Relaxed surfaces of MgSeO3 (C2/c)

Miller indices refer to the conventional cell with roughly a = 15.7 Å, b = 10.0 Å, c = 15.0 Å, beta = 110.7°. A slab's termination, or an adsorbate's site, needn't be the most stable one. Unless it was free, the lattice is the bulk crystal's, which may come from another functional.

A (010) slab (48 Mg, 144 O and 48 Se atoms), relaxed in r2SCAN with the first 144 atoms held:
240
Lattice="14.9532 0 0 -5.5294 14.6452 0 0 0 31.8133" pbc="T T F"
Se 9.069 1.68 11.64
Se 7.831 12.965 11.64
O 0.772 4.482 11.732
O 1.175 10.164 11.732
O 5.832 2.498 11.805
O -3.885 12.147 11.805
O 1.829 1.674 12.004
O 0.118 12.972 12.004
O 7.994 0.528 12.187
O 13.77 2.279 12.191
O 3.538 4.263 12.162
O -1.591 10.382 12.162
O 3.13 12.366 12.191
O 8.906 14.117 12.187
O -1.582 5.043 12.527
O 4.194 6.794 12.531
O -2.247 7.851 12.531
O 3.529 9.602 12.527
O 8.651 3.059 12.557
O 8.25 11.586 12.557
O 10.359 5.649 12.714
O 6.541 8.996 12.714
O 6.357 4.825 12.914
O 10.544 9.82 12.914
O 11.417 2.841 12.987
O 5.484 11.804 12.987
Se 3.119 5.643 13.079
Se -1.172 9.002 13.079
Mg 4.959 3.425 13.413
Mg -3.012 11.22 13.413
Se 12.713 1.859 13.507
Se 4.187 12.786 13.507
Mg -0.058 3.836 13.551
Mg 2.005 10.809 13.551
Se 2.197 1.416 13.663
Se 7.193 6.082 13.682
Mg 12.077 6.293 13.692
Mg 4.823 8.352 13.692
Se 9.708 8.563 13.682
Se -0.25 13.229 13.663
O 3.841 1.719 13.786
O -1.894 12.927 13.786
Mg 9.806 4.021 13.915
Mg 7.094 10.625 13.915
O 1.564 2.872 14.278
O 0.383 11.773 14.278
O 3.816 4.943 14.567
O -1.868 9.702 14.567
O 13.49 2.849 14.65
O 6.031 6.825 14.677
O 10.869 7.82 14.677
O 3.411 11.796 14.65
O 8.125 5.175 14.796
O 8.775 9.47 14.796
O 0.649 5.175 14.924
O 1.299 9.47 14.924
O -1.445 6.825 15.044
O 3.393 7.82 15.044
O 6.013 2.849 15.07
O -4.066 11.796 15.07
O 11.292 4.943 15.154
O 5.608 9.702 15.154
O 9.041 2.872 15.442
O 7.86 11.773 15.442
Mg 2.33 4.021 15.805
Mg -0.383 10.625 15.805
O 11.318 1.719 15.934
O 5.583 12.927 15.934
Se -0.284 6.082 16.038
Mg 4.601 6.293 16.029
Mg -2.654 8.352 16.029
Se 2.231 8.563 16.038
Se 9.674 1.416 16.057
Se 7.227 13.229 16.057
Se 5.237 1.859 16.213
Mg 7.419 3.836 16.17
Mg 9.482 10.809 16.17
Se -3.29 12.786 16.213
Mg 12.435 3.425 16.307
Mg 4.465 11.22 16.307
Se 10.596 5.643 16.642
Se 6.305 9.002 16.642
O 3.94 2.841 16.733
O -1.993 11.804 16.733
O -1.12 4.825 16.806
O 3.067 9.82 16.806
O 2.883 5.649 17.006
O -0.935 8.996 17.006
O 1.174 3.059 17.163
O 5.895 5.043 17.193
O 11.671 6.794 17.189
O 5.23 7.851 17.189
O 11.006 9.602 17.193
O 0.773 11.586 17.163
O 0.518 0.528 17.533
O 6.294 2.279 17.529
O -4.347 12.366 17.529
O 1.429 14.117 17.533
O 11.015 4.263 17.559
O 5.886 10.382 17.559
O 9.306 1.674 17.716
O 7.595 12.972 17.716
O 13.309 2.498 17.916
O 3.592 12.147 17.916
O 8.249 4.482 17.989
O 8.652 10.164 17.989
Se 1.593 1.68 18.08
Se 0.354 12.965 18.08
Mg -0.247 3.898 18.415
Mg 2.194 10.748 18.415
Se 6.952 5.463 18.509
Se 9.949 9.182 18.509
Mg 4.77 3.487 18.552
Mg -2.822 11.159 18.552
Mg 7.588 1.029 18.693
Se 12.472 1.24 18.684
Se 2.515 5.906 18.664
Se -0.568 8.739 18.664
Se 4.428 13.405 18.684
Mg 9.313 13.616 18.693
O 0.871 5.604 18.788
O 1.076 9.041 18.788
Mg 9.859 3.302 18.917
Mg 7.042 11.343 18.917
O 3.148 4.45 19.28
O -1.201 10.195 19.28
O 0.896 2.379 19.568
O 1.051 12.266 19.568
O 13.634 0.497 19.678
O 6.176 4.473 19.652
O 10.725 10.172 19.652
O 3.266 14.148 19.678
O 11.54 2.147 19.798
O 5.361 12.498 19.798
O 4.063 2.147 19.926
O -2.116 12.498 19.926
O 6.157 0.497 20.045
O -4.21 14.148 20.045
O -1.301 4.473 20.072
O 3.248 10.172 20.072
O 8.373 2.379 20.155
O 8.528 12.266 20.155
O 10.625 4.45 20.444
O 6.276 10.195 20.444
O 0.961 3.009 7.154
O 0.986 11.636 7.154
O 0.671 0.397 7.587
O 1.276 14.248 7.587
Se 1.647 1.704 7.972
O 12.971 2.527 7.999
O 3.929 12.119 7.999
Se 0.3 12.941 7.972
Mg -0.405 3.42 8.533
Mg 2.352 11.225 8.533
Se 12.349 1.217 8.834
Se 4.551 13.428 8.834
Mg 7.495 0.906 8.959
Mg 9.405 13.739 8.959
O 13.733 0.499 9.611
O 0.993 2.366 9.579
O 0.954 12.279 9.579
O 3.168 14.146 9.611
O 5.956 0.489 10.045
O 3.963 2.297 9.993
O -1.205 4.512 10.007
O 3.152 10.133 10.007
O -2.016 12.348 9.993
O -4.009 14.156 10.045
O 11.623 1.891 10.17
O 8.237 2.297 10.195
O 8.664 12.348 10.195
O 5.277 12.755 10.17
O 10.807 4.661 10.348
O 6.093 9.985 10.348
Mg 2.391 3.193 10.893
O 8.338 5.474 10.925
O 8.562 9.171 10.925
Mg -0.444 11.452 10.893
Se 4.859 1.323 11.046
Se 9.956 5.927 11.03
Se 6.944 8.718 11.03
Se -2.912 13.322 11.046
Mg 0.114 1.022 11.089
Mg 1.833 13.623 11.089
Mg 12.153 3.517 11.156
Se -0.525 5.47 11.239
Se 2.472 9.175 11.239
Mg 4.747 11.128 11.156
Mg 7.309 3.843 11.359
Mg 9.591 10.803 11.359
Mg 2.38 3.303 20.801
Mg -0.432 11.343 20.801
O 8.287 5.579 20.868
O 8.614 9.066 20.868
Mg 0.175 1.007 21.014
Se 9.931 5.954 20.984
Se 6.969 8.692 20.984
Mg 1.773 13.639 21.014
Se 5.058 1.35 21.086
Mg 12.32 3.485 21.108
Mg 4.581 11.16 21.108
Se -3.111 13.295 21.086
Mg 7.291 3.841 21.179
Se -0.484 5.468 21.215
Se 2.431 9.177 21.215
Mg 9.609 10.804 21.179
Se 9.053 1.653 21.635
O 0.908 4.569 21.602
O 1.039 10.076 21.602
Se 7.847 12.993 21.635
O 5.976 2.564 21.729
O -4.028 12.082 21.729
O 13.691 2.176 21.983
O 3.209 12.469 21.983
O 7.988 0.536 22.203
O 8.912 14.109 22.203
O 1.474 1.909 22.276
O 0.473 12.736 22.276
O 3.452 3.453 22.515
O -1.408 4.93 22.541
O 3.355 9.715 22.541
O -1.505 11.192 22.515
O 8.63 3.069 22.586
O 10.214 5.856 22.649
O 6.687 8.79 22.649
O 8.271 11.577 22.586
O 11.494 2.82 22.966
O 5.406 11.825 22.966
Mg 0.021 3.515 23.207
Mg 1.926 11.13 23.207
Mg 10.118 4.066 23.255
Mg 6.782 10.58 23.255
Se 12.784 1.722 23.384
Se 4.117 12.923 23.384
Se 2.618 2.419 23.53
Se -0.671 12.226 23.53
O 1.572 3.386 24.409
O 0.376 11.259 24.409
O 13.674 2.53 24.506
O 3.226 12.116 24.506
